Relaxed structures: Zn0.375Cd0.625Se/Zn0.25Cd0.1875Mg0.5625S0.375Se0.625 on InP(001)

Each layer is strained to the substrate's lattice, and an alloy is one quasirandom cell.

Bulk Zn0.25Cd0.1875Mg0.5625S0.375Se0.625, strained in its (001) plane (3 Cd, 9 Mg, 6 S, 10 Se and 4 Zn atoms), relaxed in r2SCAN+rVV10:
32
Lattice="8.3226 0 0 0 8.3226 0 0 0 11.2949" pbc="T T T"
Mg 4.164 4.2 0.712
Zn 4.228 8.288 0.665
Mg 8.222 8.269 0.747
Mg 8.307 4.215 0.819
S 2.109 4.227 2.039
Se 2.156 8.26 2.004
S 6.201 4.284 2.091
S 6.136 8.193 2.059
Cd 6.194 2.069 3.394
Zn 6.185 6.239 3.428
Cd 2.122 2.127 3.471
Mg 2.127 6.18 3.484
Se 8.245 6.229 4.81
Se 8.295 2.105 4.976
Se 4.236 6.22 4.952
Se 4.188 2.1 5.087
Mg 0.003 8.282 6.337
Zn 4.177 8.289 6.325
Zn 4.242 4.194 6.396
Mg 8.252 4.214 6.41
Se 2.162 0 7.739
S 6.163 4.221 7.738
Se 6.178 8.267 7.725
Se 2.172 4.172 7.758
Cd 6.161 2.127 9.199
Mg 6.128 6.186 9.197
Mg 2.193 6.259 9.241
Mg 2.196 2.077 9.264
Se 8.303 6.218 10.54
Se 0.033 2.1 10.673
S 4.181 6.287 10.668
S 4.149 2.032 10.768

A superlattice of the two layers (20 Cd, 13 Mg, 9 S, 39 Se and 15 Zn atoms), relaxed in r2SCAN:
96
Lattice="8.3226 0 0 0 8.3226 0 0 0 34.9892" pbc="T T T"
Zn 8.289 0.024 0.769
Cd 8.277 4.182 0.784
Cd 4.162 0.006 0.853
Cd 4.18 4.174 0.873
Se 1.928 0.096 2.263
Se 6.365 0.111 2.299
Se 2.042 4.063 2.401
Se 6.255 4.064 2.463
Zn 2.01 2.04 3.797
Zn 6.273 2.038 3.835
Cd 2.008 6.286 3.809
Cd 6.285 6.302 3.838
Se 4.134 1.947 5.117
Se 8.312 2.065 5.266
Se 4.138 6.338 5.33
Se 8.317 6.23 5.478
Zn 4.138 0.034 6.676
Zn 8.305 0.034 6.71
Cd 4.145 4.082 6.698
Zn 8.306 4.096 6.714
Se 2.067 0.013 8.032
Se 6.22 0.012 8.03
Se 1.949 4.152 8.166
Se 6.344 4.152 8.167
Cd 2.021 2.033 9.709
Cd 6.291 2.032 9.713
Cd 2.023 6.294 9.72
Cd 6.288 6.294 9.725
Se 4.154 2.072 11.218
Se 4.153 6.241 11.28
Se 8.322 1.955 11.379
Se -0.001 6.366 11.439
Cd 4.147 4.121 12.847
Zn 0.01 0.036 12.895
Cd 4.157 0.03 12.864
Cd 0.018 4.13 12.869
Se 6.346 0.117 14.341
Se 1.983 0.125 14.364
Se 6.232 4.034 14.441
Se 2.096 4.037 14.49
Cd 6.26 6.266 15.82
Zn 2.069 2.04 15.927
Zn 6.263 2.049 15.877
Cd 2.078 6.286 15.862
Se 4.194 1.998 17.273
Se 8.303 2.079 17.286
Se 8.314 6.229 17.433
Se 4.186 6.295 17.418
Zn 4.246 0.01 18.757
Mg 8.248 0.015 18.801
Mg 4.184 4.129 18.767
Mg 8.311 4.134 18.838
S 2.11 4.19 20.073
S 6.222 4.249 20.14
S 6.171 8.222 20.129
Se 2.161 8.301 20.077
Cd 6.211 2.071 21.493
Mg 2.122 6.171 21.495
Zn 6.21 6.23 21.456
Cd 2.128 2.141 21.57
Se 8.264 6.224 22.857
Se 4.236 6.219 22.968
Se 8.307 2.114 23.073
Se 4.198 2.101 23.165
Zn 4.245 4.213 24.438
Mg 0.019 8.275 24.381
Zn 4.186 8.273 24.372
Mg 8.264 4.228 24.477
Se 2.183 4.174 25.811
S 6.168 4.234 25.778
Se 2.173 8.312 25.793
Se 6.189 8.263 25.769
Cd 6.158 2.135 27.23
Mg 6.127 6.187 27.235
Mg 2.215 2.071 27.302
Mg 2.204 6.254 27.292
Se 8.306 6.215 28.552
Se 0.044 2.117 28.69
S 4.191 6.267 28.714
S 4.156 2.049 28.825
Zn 4.242 8.28 29.983
Mg 8.236 8.276 30.022
Mg 4.173 4.206 30.098
Mg 8.317 4.225 30.127
Se 2.144 8.229 31.289
S 2.081 4.261 31.395
S 6.246 4.308 31.439
S 6.169 8.19 31.352
Cd 2.067 2.098 32.728
Cd 6.23 2.06 32.687
Zn 6.22 6.274 32.77
Mg 2.075 6.217 32.854
Se 4.23 6.241 34.226
Se 8.296 1.993 34.31
Se 4.163 2.101 34.274
Se 8.23 6.366 34.261
